Relaxed crystal structures

Zr2PTe2 (P-3m1), relaxed in optB86b-vdW:
{"group": "P-3m1", "cell": {"a": 3.809, "c": 10.022}, "sites": [["Zr", "2d", "1/3", "2/3", 0.1435], ["P", "1a", 0, 0, 0], ["Te", "2d", "1/3", "2/3", 0.6663]]}

Hf2PTe2 (R-3m), relaxed in optB86b-vdW:
{"group": "R-3m", "cell": {"a": 3.794, "c": 29.315}, "sites": [["P", "3a", 0, 0, 0], ["Hf", "6c", 0, 0, 0.3816], ["Te", "6c", 0, 0, 0.2212]]}

Hf2PI2 (R-3m), relaxed in optB86b-vdW:
{"group": "R-3m", "cell": {"a": 3.883, "c": 29.786}, "sites": [["P", "3a", 0, 0, 0], ["Hf", "6c", 0, 0, 0.3734], ["I", "6c", 0, 0, 0.2255]]}

Zr2PCl2 (R-3m), relaxed in optB86b-vdW:
{"group": "R-3m", "cell": {"a": 3.694, "c": 27.05}, "sites": [["P", "3a", 0, 0, 0], ["Zr", "6c", 0, 0, 0.3833], ["Cl", "6c", 0, 0, 0.2209]]}

Zr2PCl2 (R-3m), relaxed in LDA:
{"group": "R-3m", "cell": {"a": 3.639, "c": 26.511}, "sites": [["P", "3a", 0, 0, 0], ["Zr", "6c", 0, 0, 0.384], ["Cl", "6c", 0, 0, 0.2202]]}

Y2PBr2 (P-3m1), relaxed in optB86b-vdW:
{"group": "P-3m1", "cell": {"a": 3.967, "c": 9.745}, "sites": [["Y", "2d", "1/3", "2/3", 0.1559], ["P", "1a", 0, 0, 0], ["Br", "2d", "1/3", "2/3", 0.6581]]}

Zr2PCl2 (R-3m), relaxed in optB86b-vdW:
{"group": "R-3m", "cell": {"a": 3.503, "c": 29.094}, "sites": [["P", "3a", 0, 0, 0], ["Zr", "6c", 0, 0, 0.3879], ["Cl", "6c", 0, 0, 0.1149]]}

Zr2PCl2 (P-3m1), relaxed in optB86b-vdW:
{"group": "P-3m1", "cell": {"a": 3.694, "c": 9.049}, "sites": [["Zr", "2d", "1/3", "2/3", 0.1491], ["P", "1a", 0, 0, 0], ["Cl", "2d", "1/3", "2/3", 0.6641]]}
